Relaxed structures: P63/mmc Zn(0001) on F-43m CdTe(110)

10 cells of Zn(0001) on 2 of CdTe(110), with [1-100] along [1-10]; the film is strained by +1.4% and −0.7% in the plane and −1.3% along its normal. The learned potential PET-MAD placed the film on the substrate, for up to three pairs of terminations. DFT then relaxed up to 6 Å on each side of the interface, with the rest of the substrate held and the rest of the film rigid, and the same atoms of each slab alone.

The interface (Cd20Te20Zn50), relaxed in r2SCAN+rVV10:
90
Lattice="4.6152 0 0 0 13.0538 0 0 0 46.08" pbc="T T F"
Te 4.613 5.041 6.653
Te 4.613 11.568 6.653
Cd 2.304 3.733 7.459
Cd 2.304 10.26 7.459
Cd 4.614 6.459 9.073
Cd 4.614 12.986 9.073
Te 2.305 1.579 9.201
Te 2.305 8.106 9.201
Cd 2.308 3.264 11.464
Te 0 4.895 11.464
Cd 2.308 9.79 11.464
Te 0 11.422 11.464
Cd 0 0 13.771
Te 2.308 1.632 13.771
Cd 0 6.527 13.771
Te 2.308 8.159 13.771
Cd 2.308 3.264 16.079
Te 0 4.895 16.079
Cd 2.308 9.79 16.079
Te 0 11.422 16.079
Cd 0 0 18.386
Te 2.308 1.632 18.386
Cd 0 6.527 18.386
Te 2.308 8.159 18.386
Cd 2.308 3.264 20.694
Te 0 4.895 20.694
Cd 2.308 9.79 20.694
Te 0 11.422 20.694
Cd 0 0 23.002
Te 2.308 1.632 23.002
Cd 0 6.527 23.002
Te 2.308 8.159 23.002
Cd 2.361 3.375 25.184
Cd 2.232 9.902 25.189
Te 0.052 4.951 25.356
Te 4.54 11.483 25.367
Te 2.524 8.145 27.347
Te 2.049 1.639 27.357
Cd 0.217 6.456 27.778
Cd 4.353 13.006 27.776
Zn 1.191 2.626 29.79
Zn 3.438 9.141 29.775
Zn 3.521 3.88 30.24
Zn 1.209 5.178 30.184
Zn 3.414 11.686 30.191
Zn 3.498 1.311 30.29
Zn 1.137 7.828 30.284
Zn 1.104 10.397 30.25
Zn 1.153 13.019 30.327
Zn 3.469 6.514 30.355
Zn 1.914 1.319 32.516
Zn 1.934 3.892 32.599
Zn 4.268 5.196 32.618
Zn 1.936 6.519 32.612
Zn 4.243 7.844 32.638
Zn 1.948 9.123 32.567
Zn 4.233 10.426 32.629
Zn 1.936 11.725 32.642
Zn 4.23 13.038 32.641
Zn 4.244 2.592 32.668
Zn 3.475 1.289 34.921
Zn 1.167 2.595 34.921
Zn 3.475 3.9 34.921
Zn 1.167 5.205 34.921
Zn 3.475 6.511 34.921
Zn 1.167 7.816 34.921
Zn 3.475 9.122 34.921
Zn 1.167 10.427 34.921
Zn 3.475 11.732 34.921
Zn 1.167 13.038 34.921
Zn 1.931 1.289 37.198
Zn 4.239 2.595 37.198
Zn 1.931 3.9 37.198
Zn 4.239 5.205 37.198
Zn 1.931 6.511 37.198
Zn 4.239 7.816 37.198
Zn 1.931 9.122 37.198
Zn 4.239 10.427 37.198
Zn 1.931 11.732 37.198
Zn 4.239 13.038 37.198
Zn 3.466 1.293 39.561
Zn 1.159 2.598 39.561
Zn 3.466 3.904 39.561
Zn 1.159 5.209 39.561
Zn 3.466 6.514 39.561
Zn 1.159 7.82 39.561
Zn 3.466 9.125 39.561
Zn 1.159 10.431 39.561
Zn 3.466 11.736 39.561
Zn 1.159 13.041 39.561

The strained slab of P63/mmc Zn(0001) alone (Zn50), relaxed in r2SCAN+rVV10:
50
Lattice="4.6152 0 0 0 13.0538 0 0 0 22.4" pbc="T T F"
Zn 1.164 0.006 6.565
Zn 3.471 1.311 6.565
Zn 1.164 2.616 6.565
Zn 3.471 3.922 6.565
Zn 1.164 5.227 6.565
Zn 3.471 6.533 6.565
Zn 1.164 7.838 6.565
Zn 3.471 9.143 6.565
Zn 1.164 10.449 6.565
Zn 3.471 11.754 6.565
Zn 4.243 0.002 8.926
Zn 1.936 1.308 8.926
Zn 4.243 2.613 8.926
Zn 1.936 3.918 8.926
Zn 4.243 5.224 8.926
Zn 1.936 6.529 8.926
Zn 4.243 7.834 8.926
Zn 1.936 9.14 8.926
Zn 4.243 10.445 8.926
Zn 1.936 11.751 8.926
Zn 1.172 0.002 11.195
Zn 3.48 1.307 11.195
Zn 1.172 2.613 11.195
Zn 3.48 3.918 11.195
Zn 1.172 5.224 11.195
Zn 3.48 6.529 11.195
Zn 1.172 7.834 11.195
Zn 3.48 9.14 11.195
Zn 1.172 10.445 11.195
Zn 3.48 11.751 11.195
Zn 4.244 0.002 13.472
Zn 1.936 1.308 13.472
Zn 4.244 2.613 13.472
Zn 1.936 3.918 13.472
Zn 4.244 5.224 13.472
Zn 1.936 6.529 13.472
Zn 4.244 7.835 13.472
Zn 1.936 9.14 13.472
Zn 4.244 10.445 13.472
Zn 1.936 11.751 13.472
Zn 1.164 0.006 15.835
Zn 3.472 1.311 15.835
Zn 1.164 2.616 15.835
Zn 3.472 3.922 15.835
Zn 1.164 5.227 15.835
Zn 3.472 6.533 15.835
Zn 1.164 7.838 15.835
Zn 3.472 9.143 15.835
Zn 1.164 10.449 15.835
Zn 3.472 11.754 15.835
